Relaxed structures: Pnma Sr3GeO(100) on Pa-3 MgTe2(110)

1 cell of Sr3GeO(100) on 1 of MgTe2(110), with [001] along [001]; the film is strained by −1.1% and −1.2% in the plane and +0.8% along its normal. The learned potential PET-MAD placed the film on the substrate, for up to three pairs of terminations. DFT then relaxed up to 6 Å on each side of the interface, with the rest of the substrate held and the rest of the film rigid, and the same atoms of each slab alone.

The interface (14 Ge, 18 Mg, 14 O, 42 Sr and 36 Te atoms), relaxed in r2SCAN+rVV10:
124
Lattice="7.0431 0 0 0 9.9604 0 0 0 61.44" pbc="T T F"
Te 4.68 4.923 6.891
Te 2.595 1.087 8.045
Te 4.367 8.888 7.965
Mg 7.023 5.008 8.437
Mg 6.939 0.112 8.524
Te 2.855 5.048 8.993
Te 6.169 2.602 9.526
Mg 3.378 2.477 10.515
Mg 3.574 7.519 10.465
Te 0.875 8.564 10.645
Te 6.234 6.386 10.724
Te 0.774 2.488 11.777
Te 4.297 0.016 11.923
Mg 0 0 13.072
Te 4.319 3.852 13.072
Mg 0 4.98 13.072
Te 2.724 6.108 13.072
Te 2.724 0 14.2
Te 6.246 7.47 14.434
Te 6.246 1.362 15.562
Mg 3.522 2.49 15.562
Te 0.797 3.618 15.562
Mg 3.522 7.47 15.562
Te 0.797 7.47 16.69
Te 4.319 4.98 16.925
Mg 0 0 18.052
Te 2.724 1.128 18.052
Mg 0 4.98 18.052
Te 4.319 8.832 18.052
Te 2.724 4.98 19.18
Te 6.246 2.49 19.415
Mg 3.522 2.49 20.543
Te 6.246 6.342 20.543
Mg 3.522 7.47 20.543
Te 0.797 8.598 20.543
Te 0.797 2.49 21.671
Te 4.319 0 21.905
Mg 0 0 23.033
Te 4.319 3.852 23.033
Mg 0 4.98 23.033
Te 2.724 6.108 23.033
Te 2.741 9.885 24.217
Te 6.148 7.436 24.401
Te 6.091 1.388 25.319
Mg 3.487 2.548 25.381
Te 0.809 3.511 25.487
Mg 3.616 7.339 25.787
Te 0.853 7.457 26.704
Te 3.966 4.641 27.266
Mg 6.666 5.03 27.487
Mg 6.428 9.741 27.5
Te 3.983 8.888 28.28
Te 0.389 1.015 29.692
Te 0.512 4.704 30.05
Sr 4.614 2.744 30.189
Sr 3.347 6.301 30.164
Sr 7.017 7.846 30.316
O 2.166 7.705 31.531
Sr 2.797 0.042 31.602
O 3.031 2.381 31.856
Ge 6.169 0.325 32.099
Ge 5.701 5.246 32.078
Sr 1.013 3.007 32.879
Sr 1.112 7.109 33.499
Sr 4.41 2.606 33.749
Sr 4.563 7.73 33.705
Sr 6.889 0.212 35.185
Ge 2.979 5.147 35.346
O 6.469 7.614 35.329
Ge 3.056 0.086 35.432
O 6.487 2.651 35.389
Sr 6.146 5.082 35.474
Sr 1.377 2.94 36.94
Sr 1.377 7.332 36.938
Sr 4.9 2.353 37.285
Sr 4.896 7.918 37.282
Ge 6.525 5.135 38.773
Sr 2.567 0.156 38.854
O 2.967 2.643 38.904
O 2.968 7.628 38.906
Ge 6.452 0.155 39.037
Sr 3.367 5.135 38.955
Sr 1.037 2.937 40.528
Sr 1.036 7.334 40.524
Sr 4.557 2.35 40.871
Sr 4.559 7.921 40.869
Sr 6.889 0.155 42.443
Ge 2.931 5.136 42.359
O 6.49 2.646 42.492
Sr 6.089 5.136 42.54
O 6.488 7.624 42.491
Ge 3.003 0.155 42.624
Sr 1.377 2.94 44.114
Sr 1.377 7.332 44.111
Sr 4.9 2.353 44.458
Sr 4.896 7.918 44.456
Ge 6.525 5.135 45.946
Sr 2.567 0.156 46.027
O 2.967 2.643 46.077
Sr 3.367 5.135 46.128
O 2.968 7.628 46.079
Ge 6.452 0.155 46.21
Sr 1.037 2.937 47.701
Sr 1.036 7.334 47.697
Sr 4.557 2.35 48.044
Sr 4.559 7.921 48.043
Sr 6.869 0.155 49.635
O 6.457 2.644 49.645
Ge 2.921 5.19 49.555
O 6.502 7.614 49.635
Sr 6.136 5.115 49.7
Ge 3.004 0.176 49.778
Sr 1.389 2.842 51.198
Sr 4.717 7.864 51.358
Sr 1.244 7.416 51.491
Sr 4.832 2.416 51.734
Ge 6.588 0.101 53.045
Ge 6.506 5.102 53.014
O 2.64 2.632 53.302
Sr 2.793 0.084 53.435
Sr 3.158 5.119 53.434
O 3.415 7.601 53.37
Sr 0.511 2.661 54.541
Sr 5.584 7.622 54.593

The strained slab of Pnma Sr3GeO(100) alone (14 Ge, 14 O and 42 Sr atoms), relaxed in r2SCAN+rVV10:
70
Lattice="7.0431 0 0 0 9.9604 0 0 0 38.4" pbc="T T F"
Sr 5.341 2.619 7.142
Sr 0.317 7.615 7.084
Sr 2.746 0.162 8.343
Sr 3.069 5.207 8.326
O 2.466 7.648 8.341
O 3.229 2.655 8.42
Ge 6.417 0.172 8.684
Ge 6.334 5.176 8.658
Sr 1.062 2.847 9.952
Sr 4.648 7.814 10.197
Sr 1.173 7.425 10.338
Sr 4.5 2.473 10.492
Ge 2.888 5.122 11.895
Sr 6.772 0.177 12.002
Ge 2.954 0.102 12.074
O 6.476 2.648 12.055
Sr 6.083 5.135 12.058
O 6.421 7.638 12.065
Sr 1.325 7.332 13.649
Sr 1.325 2.94 13.651
Sr 4.848 2.353 13.996
Sr 4.844 7.919 13.994
Ge 6.473 5.136 15.484
Sr 2.515 0.156 15.565
O 2.915 2.644 15.615
O 2.916 7.628 15.617
Ge 6.4 0.155 15.748
Sr 3.315 5.136 15.666
Sr 0.985 2.938 17.239
Sr 0.984 7.334 17.235
Sr 4.505 2.351 17.582
Sr 4.506 7.921 17.581
Ge 2.879 5.136 19.07
Sr 6.837 0.156 19.154
O 6.438 2.647 19.204
O 6.436 7.625 19.202
Ge 2.951 0.156 19.335
Sr 6.037 5.136 19.251
Sr 1.325 2.94 20.825
Sr 1.325 7.332 20.823
Sr 4.848 2.353 21.169
Sr 4.844 7.919 21.167
Sr 2.515 0.156 22.739
Ge 6.473 5.136 22.658
O 2.915 2.644 22.788
Sr 3.315 5.136 22.84
O 2.916 7.628 22.791
Ge 6.4 0.155 22.922
Sr 0.985 2.938 24.412
Sr 0.984 7.334 24.408
Sr 4.505 2.351 24.756
Sr 4.506 7.921 24.754
Sr 6.817 0.155 26.346
Ge 2.869 5.191 26.266
O 6.45 7.614 26.346
O 6.405 2.644 26.356
Sr 6.083 5.116 26.411
Ge 2.952 0.176 26.489
Sr 1.337 2.843 27.909
Sr 4.665 7.865 28.069
Sr 1.192 7.416 28.202
Sr 4.78 2.416 28.445
Ge 6.454 5.102 29.725
Ge 6.536 0.102 29.757
O 2.588 2.633 30.013
Sr 2.741 0.084 30.147
Sr 3.106 5.12 30.145
O 3.363 7.601 30.081
Sr 0.459 2.662 31.252
Sr 5.532 7.622 31.304

The interface (14 Ge, 18 Mg, 14 O, 42 Sr and 36 Te atoms), relaxed in r2SCAN+rVV10:
124
Lattice="7.0431 0 0 0 9.9604 0 0 0 61.44" pbc="T T F"
Te 4.68 4.923 6.927
Te 4.367 8.888 8.001
Te 2.595 1.087 8.081
Mg 7.023 5.008 8.473
Mg 6.939 0.112 8.56
Te 2.855 5.048 9.029
Te 6.169 2.602 9.562
Mg 3.574 7.519 10.501
Mg 3.378 2.477 10.551
Te 0.875 8.564 10.681
Te 6.234 6.386 10.76
Te 0.774 2.488 11.813
Te 4.297 0.016 11.959
Mg 0 0 13.108
Te 4.319 3.852 13.108
Mg 0 4.98 13.108
Te 2.724 6.108 13.108
Te 2.724 0 14.236
Te 6.246 7.47 14.47
Te 6.246 1.362 15.598
Mg 3.522 2.49 15.598
Te 0.797 3.618 15.598
Mg 3.522 7.47 15.598
Te 0.797 7.47 16.726
Te 4.319 4.98 16.961
Mg 0 0 18.088
Te 2.724 1.128 18.088
Mg 0 4.98 18.088
Te 4.319 8.832 18.088
Te 2.724 4.98 19.216
Te 6.246 2.49 19.451
Mg 3.522 2.49 20.579
Te 6.246 6.342 20.579
Mg 3.522 7.47 20.579
Te 0.797 8.598 20.579
Te 0.797 2.49 21.706
Te 4.319 0 21.941
Mg 0 0 23.069
Te 4.319 3.852 23.069
Mg 0 4.98 23.069
Te 2.724 6.108 23.069
Te 2.727 9.903 24.251
Te 6.163 7.424 24.472
Te 6.094 1.38 25.329
Mg 3.473 2.566 25.463
Te 0.796 3.558 25.573
Mg 3.547 7.397 25.749
Te 0.839 7.136 26.698
Mg 6.544 9.512 27.331
Te 4.054 4.537 27.439
Mg 6.607 3.658 28.067
Te 4.027 8.956 28.208
Te 0.465 1.22 29.341
Sr 1.448 8.149 29.975
Te 0.364 5.158 30.216
Sr 3.096 2.981 30.283
Sr 4.556 6.423 30.298
Sr 5.12 0.259 31.434
O 4.765 2.551 31.85
O 5.046 7.925 31.934
Ge 1.524 0.536 32.006
Ge 2.241 5.41 32.235
Sr 6.726 3.273 32.958
Sr 6.798 7.336 33.339
Sr 3.366 7.983 33.681
Sr 3.359 2.738 33.765
Sr 0.825 0.409 35.203
Ge 4.793 5.362 35.286
O 1.238 7.856 35.332
O 1.238 2.861 35.354
Ge 4.67 0.357 35.509
Sr 1.616 5.324 35.467
Sr 6.346 3.162 36.926
Sr 6.346 7.554 36.928
Sr 2.826 2.576 37.27
Sr 2.823 8.141 37.273
Sr 5.156 0.378 38.842
Ge 1.198 5.359 38.761
O 4.755 2.866 38.894
Sr 4.356 5.359 38.943
O 4.755 7.851 38.892
Ge 1.27 0.379 39.025
Sr 6.687 3.16 40.512
Sr 6.686 7.557 40.516
Sr 3.164 2.573 40.857
Sr 3.165 8.144 40.859
Ge 4.792 5.358 42.347
Sr 0.834 0.378 42.431
O 1.235 2.87 42.478
Sr 1.634 5.358 42.528
O 1.233 7.848 42.48
Ge 4.72 0.378 42.612
Sr 6.346 3.162 44.099
Sr 6.346 7.554 44.101
Sr 2.826 2.576 44.444
Sr 2.823 8.141 44.446
Ge 1.198 5.359 45.934
Sr 5.156 0.378 46.015
O 4.755 2.866 46.067
Sr 4.356 5.359 46.116
O 4.755 7.851 46.065
Ge 1.27 0.379 46.198
Sr 6.687 3.16 47.685
Sr 6.686 7.557 47.689
Sr 3.164 2.573 48.031
Sr 3.165 8.144 48.032
Ge 4.753 5.36 49.442
O 1.242 2.882 49.638
O 1.242 7.833 49.639
Sr 0.892 0.379 49.671
Sr 1.614 5.358 49.65
Ge 4.665 0.379 49.807
Sr 6.261 3.125 51.157
Sr 6.261 7.593 51.159
Sr 2.794 2.702 51.721
Sr 2.794 8.014 51.72
Ge 1.138 5.357 52.965
Ge 1.045 0.377 53.077
Sr 4.792 0.38 53.246
O 4.95 2.926 53.241
O 4.95 7.787 53.243
Sr 4.372 5.359 53.519
Sr 0.011 2.926 54.521
Sr 0.012 7.794 54.523

The strained slab of Pnma Sr3GeO(100) alone (14 Ge, 14 O and 42 Sr atoms), relaxed in r2SCAN+rVV10:
70
Lattice="7.0431 0 0 0 9.9604 0 0 0 38.4" pbc="T T F"
Sr 2.453 2.802 7.141
Sr 2.452 7.874 7.141
Sr 5.098 0.358 8.273
O 4.544 2.797 8.451
Sr 4.721 5.338 8.467
O 4.543 7.879 8.452
Ge 1.422 5.338 8.621
Ge 1.344 0.357 8.697
Sr 6.696 3.004 9.969
Sr 6.697 7.671 9.97
Sr 3.226 2.617 10.506
Sr 3.227 8.06 10.508
Ge 4.835 5.338 11.86
Sr 0.867 0.358 12.038
O 1.213 2.837 12.044
Sr 1.561 5.338 12.021
O 1.213 7.839 12.044
Ge 4.756 0.358 12.171
Sr 6.345 3.142 13.646
Sr 6.344 7.534 13.648
Sr 2.825 2.555 13.991
Sr 2.821 8.121 13.993
Ge 1.196 5.338 15.481
Sr 5.154 0.358 15.562
O 4.753 2.846 15.614
O 4.754 7.831 15.612
Ge 1.269 0.358 15.745
Sr 4.354 5.338 15.663
Sr 6.685 3.14 17.232
Sr 6.684 7.537 17.236
Sr 3.163 2.553 17.578
Sr 3.164 8.123 17.579
Ge 4.79 5.338 19.067
Sr 0.832 0.358 19.151
O 1.233 2.849 19.199
Sr 1.633 5.338 19.248
O 1.231 7.828 19.201
Ge 4.718 0.358 19.332
Sr 6.345 3.142 20.82
Sr 6.344 7.534 20.822
Sr 2.825 2.555 21.164
Sr 2.821 8.121 21.167
Sr 5.154 0.358 22.736
Ge 1.196 5.338 22.655
O 4.753 2.846 22.788
Sr 4.354 5.338 22.837
O 4.754 7.831 22.785
Ge 1.269 0.358 22.919
Sr 6.685 3.14 24.405
Sr 6.684 7.537 24.409
Sr 3.163 2.553 24.751
Sr 3.164 8.123 24.753
Ge 4.751 5.34 26.162
Sr 0.89 0.359 26.391
O 1.241 2.861 26.358
Sr 1.612 5.338 26.371
O 1.241 7.813 26.36
Ge 4.663 0.358 26.527
Sr 6.26 3.105 27.877
Sr 6.26 7.573 27.879
Sr 2.792 2.682 28.441
Sr 2.792 7.994 28.441
Ge 1.136 5.337 29.685
Ge 1.043 0.357 29.798
Sr 4.79 0.36 29.966
O 4.948 2.906 29.961
O 4.948 7.766 29.963
Sr 4.37 5.339 30.239
Sr 0.009 2.906 31.241
Sr 0.011 7.774 31.243
